Relaxed structures: Pm-3m BaMoO3(100) on Fm-3m VN(100)

5 cells of BaMoO3(100) on 10 of VN(100), with [02-1] along [01-2]; the film is strained by +1.7% and +1.7% in the plane and −1.0% along its normal. The learned potential PET-MAD placed the film on the substrate, for up to three pairs of terminations. DFT then relaxed up to 6 Å on each side of the interface, with the rest of the substrate held and the rest of the film rigid, and the same atoms of each slab alone.

The interface (15 Ba, 15 Mo, 60 N, 45 O and 60 V atoms), relaxed in r2SCAN+rVV10:
195
Lattice="2.8987 8.6962 0 -8.6962 2.8987 0 0 0 35.84" pbc="T T F"
N -8.692 2.902 6.682
N -5.793 2.902 6.682
N -2.894 2.902 6.682
N 0.005 2.902 6.682
N -5.793 5.801 6.682
N -2.894 5.801 6.682
N 0.005 5.801 6.682
N -5.793 8.699 6.682
N -2.894 8.699 6.682
N 0.005 8.699 6.682
V -4.348 1.45 6.93
V -1.449 1.45 6.93
V -7.246 4.349 6.93
V -4.348 4.349 6.93
V -1.449 4.349 6.93
V 1.45 4.349 6.93
V -4.348 7.248 6.93
V -1.449 7.248 6.93
V 1.45 7.248 6.93
V -4.348 10.147 6.93
V -5.795 2.895 8.732
V -2.897 2.895 8.732
V 0.002 2.895 8.732
V -5.795 5.794 8.732
V -2.897 5.794 8.732
V 0.002 5.794 8.732
V -5.795 8.693 8.732
V -2.897 8.693 8.732
V 0.002 8.693 8.732
V -5.795 11.591 8.732
N -1.445 1.447 8.843
N -7.243 4.346 8.843
N -4.344 4.346 8.843
N -1.445 4.346 8.843
N -7.243 7.245 8.843
N -4.344 7.245 8.843
N -1.445 7.245 8.843
N 1.453 7.245 8.843
N -4.344 10.143 8.843
N -1.445 10.143 8.843
N 0 0 10.878
V -4.348 1.449 10.878
V -1.449 1.449 10.878
N -5.798 2.899 10.878
N -2.899 2.899 10.878
N 0 2.899 10.878
V -7.247 4.348 10.878
V -4.348 4.348 10.878
V -1.449 4.348 10.878
V 1.449 4.348 10.878
N -5.797 5.797 10.878
N -2.899 5.798 10.878
N 0 5.798 10.878
V -4.348 7.247 10.878
V -1.449 7.247 10.878
V 1.449 7.247 10.878
N -5.798 8.696 10.878
N -2.899 8.696 10.878
N 0 8.696 10.878
V -4.348 10.146 10.878
V -2.886 2.922 12.826
V -0.229 2.907 12.803
V -2.92 5.559 12.806
N 1.538 7.249 12.833
V -5.775 8.452 12.844
N -4.329 10.012 12.837
V -8.5 2.893 12.937
V -5.974 2.914 12.871
N 1.312 4.357 12.863
N -7.265 4.478 12.885
V -5.819 5.979 12.948
N -4.216 7.208 12.855
N -1.477 7.19 12.898
V -0.019 8.639 12.856
V -2.706 8.68 12.899
N -1.462 1.389 12.961
N -4.337 1.488 12.955
N -4.433 4.333 12.966
N -1.446 4.362 12.99
V 0.003 5.957 12.991
V -7.145 7.236 14.823
V 1.3 7.221 14.802
V -4.437 7.253 14.812
N -5.818 8.731 14.837
V -4.389 10.267 14.799
V -7.317 4.299 14.874
V -1.43 7.28 14.931
N -2.934 2.848 14.957
N -5.775 2.889 14.95
N -0.009 2.91 14.959
N -0.043 5.735 15.028
N -5.784 5.759 15.011
N -2.898 5.807 14.957
N -2.926 8.711 14.992
N 0.008 8.728 14.96
N 2.824 8.708 15.008
V -4.332 4.297 15.106
V -1.456 10.046 15.148
V -1.434 1.522 15.163
V -1.556 4.323 15.184
V 0.153 2.809 16.884
V -5.982 3.025 16.88
V -2.82 3 16.914
N 1.442 4.336 16.871
N -7.253 4.369 16.904
V -2.857 5.93 16.882
N -4.354 7.241 16.857
N -1.493 7.234 16.93
N 1.403 7.27 16.861
V -0.164 8.531 16.898
V -5.793 8.742 16.946
N -4.338 10.183 16.854
N -1.405 1.536 17.23
N -4.397 4.287 17.207
V 0.123 5.762 17.164
V -5.755 5.912 17.175
V 2.858 8.602 17.17
V -2.991 8.708 17.166
N -1.392 10.104 17.193
N -1.499 4.426 17.263
Mo -5.805 8.637 19.042
O -5.989 10.851 19.044
O 0.782 5.604 19.073
O -5.623 6.587 19.084
O -3.667 8.857 19.056
Mo -0.607 1.286 19.162
Mo -5.195 4.558 19.16
Mo -1.26 5.238 19.176
Mo -1.649 9.34 19.154
O -4.959 2.592 19.445
O -2.587 0.876 19.466
O -0.865 3.243 19.484
O -7.292 4.378 19.476
O -3.222 4.971 19.451
O -1.436 7.247 19.485
Ba 0.6 7.528 21.14
Ba -4.108 11.022 21.132
Ba -2.909 2.919 21.235
Ba -7.517 6.412 21.152
Ba -3.494 7.013 21.15
O -0.569 1.126 21.293
O -5.258 4.701 21.281
O -1.116 5.264 21.291
O -5.795 8.778 21.343
O -1.799 9.273 21.283
Mo -0.585 1.175 23.247
Mo -5.23 4.664 23.24
Mo -1.16 5.242 23.246
Mo -1.755 9.295 23.241
O -2.621 0.887 23.254
O -4.942 2.634 23.253
O -0.874 3.208 23.256
O -7.256 4.371 23.267
O -3.194 4.955 23.253
O 0.867 5.532 23.28
O -5.517 6.696 23.269
O -1.457 7.271 23.265
O 2.603 7.852 23.295
Mo -5.804 8.72 23.257
O -3.776 9.006 23.283
O -0.586 1.184 25.221
Ba -6.968 2.339 25.201
Ba -2.91 2.919 25.201
Ba 1.149 3.499 25.201
O -5.224 4.663 25.221
O -1.166 5.242 25.221
Ba -3.489 6.978 25.201
Ba 0.569 7.557 25.201
O -5.804 8.721 25.221
O -1.746 9.301 25.221
O -2.615 0.893 27.247
Mo -0.587 1.182 27.233
O -4.933 2.631 27.247
O -0.875 3.211 27.247
O -7.253 4.371 27.247
Mo -5.225 4.661 27.233
O -3.195 4.951 27.247
Mo -1.167 5.24 27.233
O 0.864 5.53 27.247
O -5.513 6.689 27.247
O -1.455 7.269 27.247
O 2.604 7.849 27.247
Mo -5.805 8.719 27.233
O -3.774 9.009 27.247
Mo -1.747 9.299 27.233
Ba -6.963 2.342 29.097
Ba -2.904 2.921 29.097
Ba 1.154 3.501 29.097
Ba -3.484 6.979 29.097
Ba 0.574 7.559 29.097
O -0.587 1.179 29.213
O -5.225 4.658 29.213
O -1.166 5.237 29.213
O -5.804 8.716 29.213
O -1.746 9.296 29.213

The strained slab of Pm-3m BaMoO3(100) alone (15 Ba, 15 Mo and 45 O atoms), relaxed in r2SCAN+rVV10:
75
Lattice="2.8987 8.6962 0 -8.6962 2.8987 0 0 0 23.04" pbc="T T F"
Mo -0.552 1.076 6.626
O -4.9 2.527 6.563
O -0.842 3.106 6.563
O -7.219 4.265 6.563
Mo -5.19 4.554 6.626
O -3.161 4.845 6.563
Mo -1.131 5.134 6.626
O 0.897 5.424 6.563
O -5.48 6.585 6.563
O -1.422 7.165 6.563
Mo -5.769 8.612 6.626
O -3.741 8.903 6.563
Mo -1.711 9.192 6.626
O 0.318 9.483 6.563
O -6.06 10.643 6.563
Ba -2.872 2.816 8.458
Ba -7.51 6.294 8.458
Ba -3.452 6.874 8.459
Ba 0.607 7.453 8.458
Ba -4.032 10.932 8.458
O -0.552 1.077 8.558
O -5.19 4.556 8.558
O -1.132 5.136 8.558
O -5.77 8.614 8.558
O -1.711 9.194 8.558
Mo -0.552 1.077 10.547
O -4.9 2.526 10.538
O -0.842 3.106 10.538
O -7.219 4.265 10.538
Mo -5.19 4.555 10.547
O -3.16 4.845 10.538
Mo -1.132 5.135 10.547
O 0.898 5.425 10.538
O -5.48 6.584 10.538
O -1.422 7.164 10.538
Mo -5.77 8.613 10.547
O -3.74 8.903 10.538
Mo -1.711 9.193 10.547
O 0.318 9.483 10.538
O -6.06 10.643 10.538
O -0.55 1.078 12.508
Ba -2.874 2.814 12.488
O -5.188 4.557 12.508
O -1.13 5.137 12.508
Ba -7.512 6.292 12.488
Ba -3.453 6.872 12.488
Ba 0.605 7.452 12.488
O -5.768 8.615 12.508
O -1.71 9.195 12.508
Ba -4.033 10.93 12.488
Mo -0.551 1.077 14.521
O -4.897 2.525 14.534
O -0.839 3.105 14.534
O -7.217 4.265 14.534
Mo -5.189 4.555 14.521
O -3.159 4.845 14.534
Mo -1.131 5.135 14.521
O 0.9 5.425 14.534
O -5.477 6.583 14.534
O -1.419 7.163 14.534
Mo -5.769 8.613 14.521
O -3.739 8.903 14.534
Mo -1.711 9.193 14.521
O 0.32 9.483 14.534
O -6.057 10.642 14.534
Ba -2.868 2.816 16.384
Ba -7.506 6.294 16.384
Ba -3.448 6.874 16.384
Ba 0.61 7.454 16.384
Ba -4.028 10.932 16.384
O -0.551 1.074 16.5
O -5.189 4.552 16.5
O -1.13 5.132 16.5
O -5.768 8.61 16.5
O -1.71 9.19 16.5

The interface (15 Ba, 15 Mo, 60 N, 45 O and 60 V atoms), relaxed in r2SCAN+rVV10:
195
Lattice="2.8987 8.6962 0 -8.6962 2.8987 0 0 0 38.4" pbc="T T F"
N -8.692 2.902 7.587
N -5.793 2.902 7.587
N -2.894 2.902 7.587
N 0.005 2.902 7.587
N -5.793 5.801 7.587
N -2.894 5.801 7.587
N 0.005 5.801 7.587
N -5.793 8.699 7.587
N -2.894 8.699 7.587
N 0.005 8.699 7.587
V -4.348 1.45 7.835
V -1.449 1.45 7.835
V -7.246 4.349 7.835
V -4.348 4.349 7.835
V -1.449 4.349 7.835
V 1.45 4.349 7.835
V -4.348 7.248 7.835
V -1.449 7.248 7.835
V 1.45 7.248 7.835
V -4.348 10.147 7.835
V -5.795 2.895 9.637
V -2.897 2.895 9.637
V 0.002 2.895 9.637
V -5.795 5.794 9.637
V -2.897 5.794 9.637
V 0.002 5.794 9.637
V -5.795 8.693 9.637
V -2.897 8.693 9.637
V 0.002 8.693 9.637
V -5.795 11.591 9.637
N -1.445 1.447 9.748
N -7.243 4.346 9.748
N -4.344 4.346 9.748
N -1.445 4.346 9.748
N -7.243 7.245 9.748
N -4.344 7.245 9.748
N -1.445 7.245 9.748
N 1.453 7.245 9.748
N -4.344 10.143 9.748
N -1.445 10.143 9.748
N 0 0 11.783
V -4.348 1.449 11.783
V -1.449 1.449 11.783
N -5.798 2.899 11.783
N -2.899 2.899 11.783
N 0 2.899 11.783
V -7.247 4.348 11.783
V -4.348 4.348 11.783
V -1.449 4.348 11.783
V 1.449 4.348 11.783
N -5.797 5.797 11.783
N -2.899 5.798 11.783
N 0 5.798 11.783
V -4.348 7.247 11.783
V -1.449 7.247 11.783
V 1.449 7.247 11.783
N -5.798 8.696 11.783
N -2.899 8.696 11.783
N 0 8.696 11.783
V -4.348 10.146 11.783
V -2.691 2.881 13.719
V -0.084 2.925 13.731
V -5.756 3.114 13.737
V -0.039 5.614 13.742
V -5.757 5.702 13.747
V -3.053 5.842 13.724
V -2.691 8.719 13.72
V -0.205 8.662 13.748
V -5.793 8.886 13.737
V -5.83 11.364 13.729
N -1.442 1.356 13.839
N -4.322 1.563 13.843
N -7.32 4.353 13.845
N -7.216 7.219 13.823
N -4.362 7.302 13.829
N -4.225 10.163 13.795
N -4.271 4.334 13.883
N -1.492 4.37 13.872
N -1.476 7.137 13.869
N 1.318 7.208 13.852
N -5.83 2.933 15.841
N -5.812 8.674 15.794
N -2.883 8.72 15.807
N 2.883 8.661 15.802
V -4.373 10.133 15.82
V -4.334 1.508 15.928
V -1.334 1.465 15.947
N -2.854 2.837 15.882
N -0.035 2.986 15.87
V 1.444 4.336 15.93
V -7.356 4.394 15.932
N -5.787 5.758 15.865
N -2.94 5.799 15.899
N -0.051 5.771 15.904
V 1.406 7.198 15.925
V -4.346 7.261 15.916
N -0.002 8.694 15.864
V -4.266 4.269 16.024
V -1.487 7.222 15.979
V -1.583 4.347 16.106
V -5.814 2.902 17.724
V -5.811 5.78 17.747
V -5.837 8.748 17.69
V -2.936 8.657 17.695
V -5.767 11.526 17.704
V -3.042 2.811 17.828
V 0.138 2.796 17.799
V 0.099 5.934 17.802
V -3.047 5.954 17.826
V -0.042 8.633 17.75
N -4.335 10.127 17.927
N -1.471 4.346 18.019
N -1.452 1.446 18.052
N -7.217 4.281 18.107
N -4.349 4.347 18.146
N 1.42 4.36 18.076
N -1.486 7.207 18.134
N -4.457 7.311 18.082
N 1.491 7.313 18.115
N -1.507 10.082 18.079
Ba -0.968 0.511 20.891
Ba -5.561 3.996 20.921
Ba -1.507 4.546 20.857
Ba -6.158 7.979 20.91
Ba -2.053 8.621 20.915
O -3.239 2.268 20.996
O 0.774 2.803 20.998
O -3.797 6.286 21.012
O 0.231 6.842 21.01
O -4.413 10.351 21.031
O -5.269 1.953 22.927
Mo -3.245 2.259 22.914
O -1.229 2.525 22.94
Mo 0.782 2.802 22.913
O -7.612 3.69 22.935
O -3.532 4.268 22.943
O 0.516 4.828 22.935
O -5.863 5.998 22.91
Mo -3.802 6.288 22.912
O -1.787 6.578 22.941
Mo 0.232 6.849 22.911
O 2.246 7.15 22.934
O -4.112 8.311 22.931
O -0.061 8.902 22.91
Mo -4.419 10.35 22.904
Ba -0.939 0.485 24.92
O -3.252 2.233 24.934
O 0.806 2.808 24.934
Ba -5.576 3.975 24.918
Ba -1.508 4.552 24.93
O -3.829 6.291 24.933
O 0.229 6.868 24.934
Ba -6.144 8.021 24.916
Ba -2.088 8.617 24.915
O -4.412 10.347 24.928
O -5.28 1.943 26.901
Mo -3.252 2.231 26.896
O -1.222 2.522 26.901
Mo 0.806 2.811 26.896
O -7.597 3.681 26.901
O -3.539 4.26 26.901
O 0.52 4.84 26.901
O -5.86 6.001 26.901
Mo -3.832 6.29 26.896
O -1.802 6.581 26.901
Mo 0.226 6.869 26.896
O 2.256 7.16 26.901
O -4.118 8.319 26.901
O -0.06 8.898 26.901
Mo -4.412 10.348 26.896
O -3.248 2.23 28.892
O 0.81 2.81 28.892
O -3.828 6.288 28.892
O 0.23 6.868 28.892
O -4.408 10.347 28.892
Ba -0.936 0.493 28.977
Ba -5.574 3.971 28.977
Ba -1.516 4.551 28.977
Ba -6.154 8.03 28.977
Ba -2.096 8.609 28.977
Mo -3.256 2.239 30.805
Mo 0.803 2.818 30.805
Mo -3.835 6.297 30.805
Mo 0.223 6.877 30.805
Mo -4.415 10.355 30.805
O -5.278 1.943 30.889
O -1.22 2.523 30.889
O -7.599 3.678 30.89
O -3.54 4.257 30.89
O 0.518 4.837 30.89
O -5.858 6.002 30.889
O -1.8 6.581 30.889
O 2.258 7.161 30.889
O -4.12 8.316 30.89
O -0.062 8.895 30.89

The strained slab of Pm-3m BaMoO3(100) alone (15 Ba, 15 Mo and 45 O atoms), relaxed in r2SCAN+rVV10:
75
Lattice="2.8987 8.6962 0 -8.6962 2.8987 0 0 0 23.04" pbc="T T F"
O -3.275 2.375 6.543
O 0.784 2.955 6.543
O -3.855 6.433 6.542
O 0.203 7.013 6.543
O -4.436 10.492 6.543
Ba -0.958 0.636 6.674
Ba -5.597 4.117 6.673
Ba -1.537 4.695 6.673
Ba -6.175 8.174 6.674
Ba -2.117 8.753 6.674
O -5.305 2.087 8.527
Mo -3.277 2.376 8.525
O -1.247 2.666 8.527
Mo 0.782 2.956 8.526
O -7.624 3.826 8.527
O -3.566 4.405 8.527
O 0.492 4.985 8.527
O -5.885 6.144 8.527
Mo -3.856 6.434 8.526
O -1.827 6.724 8.527
Mo 0.202 7.014 8.526
O 2.231 7.304 8.527
O -4.146 8.463 8.527
O -0.088 9.043 8.527
Mo -4.436 10.493 8.525
O -3.277 2.376 10.544
O 0.781 2.956 10.544
O -3.856 6.434 10.544
O 0.202 7.014 10.544
O -4.436 10.493 10.543
Ba -0.958 0.637 10.561
Ba -5.596 4.115 10.561
Ba -1.538 4.695 10.561
Ba -6.176 8.174 10.561
Ba -2.117 8.754 10.561
O -5.306 2.088 12.508
Mo -3.277 2.377 12.503
O -1.247 2.668 12.508
Mo 0.781 2.957 12.503
O -7.622 3.826 12.508
O -3.564 4.406 12.508
O 0.495 4.986 12.508
O -5.885 6.146 12.508
Mo -3.857 6.435 12.503
O -1.827 6.726 12.508
Mo 0.201 7.015 12.503
O 2.231 7.306 12.508
O -4.144 8.464 12.508
O -0.085 9.044 12.508
Mo -4.437 10.493 12.503
O -3.273 2.376 14.499
O 0.785 2.955 14.499
O -3.853 6.434 14.499
O 0.205 7.014 14.499
O -4.433 10.492 14.499
Ba -0.962 0.638 14.584
Ba -5.599 4.117 14.584
Ba -1.541 4.697 14.584
Ba -6.179 8.175 14.584
Ba -2.121 8.755 14.584
Mo -3.281 2.384 16.413
Mo 0.778 2.964 16.413
Mo -3.861 6.442 16.413
Mo 0.198 7.022 16.413
Mo -4.44 10.501 16.413
O -5.303 2.089 16.496
O -1.245 2.669 16.496
O -7.624 3.823 16.497
O -3.566 4.403 16.497
O 0.493 4.983 16.497
O -5.883 6.147 16.496
O -1.825 6.727 16.496
O 2.233 7.307 16.496
O -4.145 8.461 16.497
O -0.087 9.041 16.497
